Relaxed crystal structures

Lu2Y (P6/mmm), relaxed in r2SCAN:
{"group": "P6/mmm", "cell": {"a": 5.542, "c": 3.455}, "sites": [["Y", "1a", 0, 0, 0], ["Lu", "2d", "1/3", "2/3", 0.5]]}

YMg2 (Fd-3m), relaxed in r2SCAN:
{"group": "Fd-3m", "origin": 2, "cell": {"a": 8.55}, "sites": [["Y", "8a", 0.125, 0.125, 0.125], ["Mg", "16d", 0.5, 0.5, 0.5]]}

YRu2 (Fd-3m), relaxed in r2SCAN:
{"group": "Fd-3m", "origin": 2, "cell": {"a": 7.511}, "sites": [["Y", "8a", 0.125, 0.125, 0.125], ["Ru", "16d", 0.5, 0.5, 0.5]]}

YAu2 (I4/mmm), relaxed in r2SCAN:
{"group": "I4/mmm", "cell": {"a": 3.727, "c": 9.014}, "sites": [["Y", "2a", 0, 0, 0], ["Au", "4e", 0, 0, 0.3347]]}

YTe2 (P4/nmm), relaxed in r2SCAN:
{"group": "P4/nmm", "origin": 2, "cell": {"a": 4.454, "c": 8.88}, "sites": [["Y", "2c", 0.25, 0.25, 0.2711], ["Te", "2c", 0.25, 0.25, 0.6284], ["Te", "2a", 0.75, 0.25, 0]]}

Ca2Y (I4/mmm), relaxed in PBEsol:
{"group": "I4/mmm", "cell": {"a": 3.707, "c": 16.043}, "sites": [["Y", "2a", 0, 0, 0], ["Ca", "4e", 0, 0, 0.3401]]}

YMg2 (I4/mmm), relaxed in r2SCAN:
{"group": "I4/mmm", "cell": {"a": 3.441, "c": 13.154}, "sites": [["Y", "2a", 0, 0, 0], ["Mg", "4e", 0, 0, 0.3234]]}

CaMg2 (I4/mmm), relaxed in r2SCAN:
{"group": "I4/mmm", "cell": {"a": 3.703, "c": 12.309}, "sites": [["Ca", "2a", 0, 0, 0], ["Mg", "4e", 0, 0, 0.3163]]}

YNi2 (Fd-3m), relaxed in r2SCAN:
{"group": "Fd-3m", "origin": 2, "cell": {"a": 7.122}, "sites": [["Y", "8a", 0.125, 0.125, 0.125], ["Ni", "16d", 0.5, 0.5, 0.5]]}
